Relaxed point defects in BeSiN2 (I-42d)

Each is one defect in a periodic cell, named by the atoms that it adds and removes. Nearby atoms may have rearranged, and its site needn't be the most stable one. Unless it was free, the lattice is the bulk crystal's, which may come from another functional.

One interstitial Be atom (Be25N48Si24, charge +2), loosely relaxed in r2SCAN:
97
Lattice="-6.0756 -6.0756 -4.058 6.0756 -6.0756 -4.058 4.0504 -4.0504 8.116" pbc="T T T"
N 1.045 -11.13 -7.086
Be -0.024 -10.163 -6.106
N 1.02 -13.147 -5.063
N -3.04 -9.102 -5.073
N 1.054 -9.022 -4.997
Be 2.026 -10.269 -4.066
Si -0.154 -8.105 -4.06
Si 4.215 -8.11 -4.063
Be 2.031 -8.108 -3.916
N 3.073 -9.073 -3.063
N 0.99 -7.139 -3.065
N 3.069 -13.168 -3.041
N 0.988 -11.145 -3.043
N -1.022 -9.134 -3.027
N -3.06 -7.094 -3.042
N 5.082 -7.078 -3.03
N -0.972 -5.085 -3.048
N 3.074 -5.067 -3.044
Be 2.033 -12.165 -2.026
Si -0.006 -10.139 -2.019
Si 4.061 -10.138 -2.015
Be -2.049 -8.107 -2.007
Be 6.107 -8.108 -2.012
Si -4.048 -6.092 -2.029
Si 0.002 -6.077 -2.014
Si 4.062 -6.077 -2.022
Be -2.012 -4.069 -2.035
Be 2.028 -4.052 -2.027
Be 2.032 -8.107 -1.826
N 3.043 -15.175 -1.012
N -1.012 -11.122 -1.012
N 3.036 -11.112 -1.02
N 1.012 -9.149 -0.999
N 5.063 -9.134 -1.019
N -1.002 -7.075 -1.018
N 3.05 -7.063 -0.996
N -3.029 -5.099 -1.016
N 1.029 -5.106 -1.021
N 5.069 -5.087 -1.01
N -0.966 -3.037 -1.035
Si 2.039 -14.174 -0.004
Be 4.049 -12.161 -0.014
Si 2.027 -10.142 0.016
Si 6.084 -10.122 -0.01
Be -4.039 -8.105 0.005
Be -0.006 -8.107 0.021
Be 4.062 -8.109 0.021
Si -2.014 -6.091 0.004
Si 2.028 -6.075 0.023
Si 6.074 -6.092 0.003
Be 0.03 -4.07 0.003
Be 4.027 -4.072 0.004
Si 2.028 -2.034 0.002
N 3.025 -13.167 1.024
N 1.029 -11.15 1.007
N 5.085 -11.136 1.006
N -1.033 -9.119 1.017
N 3.016 -9.121 1.018
N 7.068 -9.129 1.027
N 1.036 -7.093 1.019
N 5.091 -7.095 1.019
N -1.042 -5.053 1.008
N 3.017 -5.069 1.022
N 1.042 -3.046 1.017
Si 6.082 -12.157 1.941
Si 1.998 -12.163 2.015
Be 0.002 -10.129 2.026
Be 4.047 -10.121 2.024
Be 8.139 -10.097 2.006
Si -2.017 -8.105 2.027
Si 2.026 -8.105 2.032
Si 6.085 -8.097 2.028
Be 0.004 -6.078 2.034
Be 4.052 -6.081 2.034
Si 2.032 -4.054 2.035
N 3.002 -11.155 3.026
N 1.012 -9.095 3.042
N 5.067 -9.09 3.042
N -1.012 -7.115 3.046
N 3.04 -7.117 3.045
N 7.099 -7.116 3.043
N 1.015 -5.042 3.045
N 7.057 -11.243 3.121
N 3.036 -3.066 3.054
Si 0.001 -8.112 4.045
Be 2.04 -6.076 4.044
Be 6.079 -6.082 4.048
Be -1.997 -10.115 4.053
Be 2.002 -10.118 4.058
Be 6.082 -9.997 4.05
Si 4.051 -8.098 4.057
Si 4.054 -4.053 4.061
N 1.001 -7.103 5.064
N 5.055 -7.096 5.061
N 3.061 -5.069 5.083
Si 4.086 -6.076 6.066
N 5.073 -5.09 7.102

One interstitial Be atom (Be25N48Si24), loosely relaxed in r2SCAN:
97
Lattice="-6.0756 -6.0756 -4.058 6.0756 -6.0756 -4.058 4.0504 -4.0504 8.116" pbc="T T T"
N 1.02 -11.144 -7.094
Be -0.016 -10.132 -6.09
N -3.009 -9.116 -5.092
N 0.999 -9.103 -5.069
N 1.009 -13.141 -5.046
Be 1.99 -10.154 -4.038
Si -3.906 -8.129 -4.035
Si -0.014 -8.114 -4.046
Si 3.888 -8.1 -4.038
Be -2.022 -6.069 -4.046
Be 1.987 -6.075 -4.043
N 5.04 -7.13 -3.055
N 3.04 -13.176 -3.034
N 0.98 -11.149 -3.031
N -1.005 -9.123 -3.036
N 3.006 -9.141 -3.022
N -3.029 -7.078 -3.024
N 0.981 -7.101 -3.039
N -1.007 -5.063 -3.026
N 3.048 -5.089 -3.045
Be -2.063 -4.087 -2.059
Be 2.013 -12.16 -2.029
Si -0.011 -10.132 -2.026
Si 4.032 -10.142 -2.025
Be -2.017 -8.112 -2.02
Be 1.991 -8.111 -2.016
Si -4.055 -6.078 -2.03
Si -0.013 -6.093 -2.036
Si 4.037 -6.079 -2.023
Be 2.019 -4.073 -2.047
Be 6.066 -8.112 -1.83
N 3.027 -15.172 -1.015
N -1.025 -11.121 -1.009
N 3.025 -11.126 -1.007
N 5.046 -9.155 -0.99
N 0.997 -9.146 -1
N -1.021 -7.072 -1.002
N 3.032 -7.076 -1.01
N -3.047 -5.092 -1.004
N 1.004 -5.103 -1.01
N 5.06 -5.108 -1.012
N -0.988 -2.944 -0.945
Be 4.028 -16.081 0.023
Be 4.037 -12.163 0.004
Si 2.014 -10.135 0.014
Si 6.065 -10.149 0.03
Be -0.008 -8.109 0.02
Be 4.027 -8.109 0.037
Be 8.096 -8.115 0.034
Si -2.043 -6.096 0.017
Si 2.019 -6.092 0.02
Si 6.06 -6.079 0.034
Be -0.005 -4.194 0.021
Be 4.059 -4.071 0.021
Be -0.011 -2.038 0.157
N 3.021 -13.178 1.007
N 5.052 -11.153 1.012
N 1.015 -11.15 1.025
N -1.04 -9.129 1.028
N 3.005 -9.121 1.022
N 7.056 -9.121 1.022
N 1.017 -7.097 1.02
N 5.064 -7.098 1.026
N -1.045 -5.078 1.022
N 3.006 -5.061 1.015
N 1.014 -3.013 1.008
Si 2.042 -12.157 2.003
Si 6.037 -12.165 2.007
Be 0.013 -10.11 1.994
Be 4.034 -10.134 2.02
Be 8.079 -10.128 2.013
Si -2.03 -8.103 2.022
Si 2.013 -8.109 2.026
Si 6.06 -8.111 2.031
Be -0.007 -6.093 2.026
Be 4.038 -6.082 2.03
Si 2.02 -4.065 2.034
N 3.029 -11.171 3.047
N 7.039 -11.159 3.028
N 0.999 -9.106 3.047
N 5.044 -9.101 3.044
N -1.017 -7.124 3.048
N 7.079 -7.126 3.048
N 0.997 -5.041 3.044
N 3.023 -3.065 3.046
N 3.023 -7.122 3.05
Si -0.002 -8.108 4.069
Si 4.036 -8.118 4.063
Si 8.087 -8.109 4.072
Be 2.005 -6.088 4.066
Be 6.072 -6.082 4.064
Si 4.042 -4.055 4.066
N 0.988 -7.098 5.085
N 5.051 -7.114 5.063
N 3.024 -5.06 5.064
Si 4.046 -6.08 5.984
N 5.021 -5.177 7.177

One interstitial Be atom (Be25N48Si24, charge +1, atomic moments summing to 0.3 μB), loosely relaxed in r2SCAN:
97
Lattice="-6.0756 -6.0756 -4.058 6.0756 -6.0756 -4.058 4.0504 -4.0504 8.116" pbc="T T T"
N 1.04 -11.132 -7.088
Be -0.023 -10.161 -6.115
N 1.02 -13.146 -5.064
N -3.039 -9.101 -5.073
N 1.055 -9.018 -5.001
Be 2.03 -10.265 -4.055
Be -2.047 -6.069 -4.053
Si -0.15 -8.1 -4.049
Si 4.212 -8.118 -4.049
Be 2.03 -8.11 -3.907
N 3.063 -9.081 -3.058
N 0.998 -7.133 -3.061
N 3.064 -13.169 -3.041
N 0.992 -11.147 -3.042
N -1.026 -9.135 -3.027
N -3.057 -7.094 -3.042
N 5.085 -7.076 -3.029
N -0.979 -5.084 -3.05
N 3.067 -5.067 -3.043
Be 2.034 -12.164 -2.031
Si -0.003 -10.137 -2.026
Si 4.063 -10.137 -2.023
Be -2.045 -8.105 -2.013
Be 6.103 -8.109 -2.018
Si -4.048 -6.089 -2.035
Si 0.002 -6.076 -2.023
Si 4.062 -6.076 -2.029
Be -2.013 -4.069 -2.043
Be 2.026 -4.052 -2.032
Be 2.03 -8.107 -1.829
N 3.042 -15.177 -1.015
N -1.01 -11.121 -1.012
N 3.038 -11.112 -1.021
N 1.013 -9.15 -0.995
N 5.064 -9.136 -1.017
N -1.001 -7.072 -1.016
N 3.051 -7.062 -0.993
N -3.029 -5.098 -1.017
N 1.026 -5.104 -1.019
N 5.07 -5.086 -1.01
N -0.968 -3.037 -1.037
Si 2.038 -14.179 0.001
Be 4.048 -12.161 -0.006
Si -2.021 -10.128 0.005
Si 2.03 -10.144 0.021
Si 6.085 -10.123 -0.002
Be -4.04 -8.105 0.01
Be -0.006 -8.105 0.025
Be 4.064 -8.11 0.025
Si -2.016 -6.089 0.01
Si 2.027 -6.074 0.026
Si 6.074 -6.091 0.007
Be 0.027 -4.068 0.01
Be 4.029 -4.072 0.009
Si 2.028 -2.033 0.006
N 3.026 -13.169 1.023
N 1.024 -11.15 1.007
N 5.075 -11.133 1.003
N -1.031 -9.118 1.017
N 3.018 -9.118 1.018
N 7.074 -9.126 1.026
N 1.033 -7.093 1.019
N 5.087 -7.094 1.02
N -1.035 -5.056 1.008
N 3.019 -5.068 1.023
N 1.04 -3.045 1.017
Si 6.084 -12.155 1.929
Si 2.001 -12.162 2.009
Be 0.001 -10.129 2.022
Be 4.046 -10.122 2.016
Be 8.137 -10.101 1.997
Si -2.019 -8.106 2.024
Si 2.026 -8.104 2.03
Si 6.086 -8.098 2.022
Be 0.004 -6.078 2.03
Be 4.053 -6.079 2.029
Si 2.031 -4.052 2.033
N 3.004 -11.155 3.025
N 1.012 -9.096 3.041
N 5.069 -9.092 3.039
N -1.012 -7.116 3.045
N 3.043 -7.118 3.044
N 7.1 -7.118 3.043
N 1.015 -5.043 3.045
N 7.059 -11.247 3.118
N 3.038 -3.064 3.053
Be -2.001 -10.116 4.059
Be 6.079 -10.002 4.059
Si 0.002 -8.112 4.052
Si 4.053 -8.101 4.061
Be 2.039 -6.077 4.051
Be 6.079 -6.083 4.052
N 1.01 -7.106 5.06
N 5.058 -7.097 5.061
N 3.06 -5.068 5.08
Si 4.084 -6.076 6.062
N 5.072 -5.09 7.101
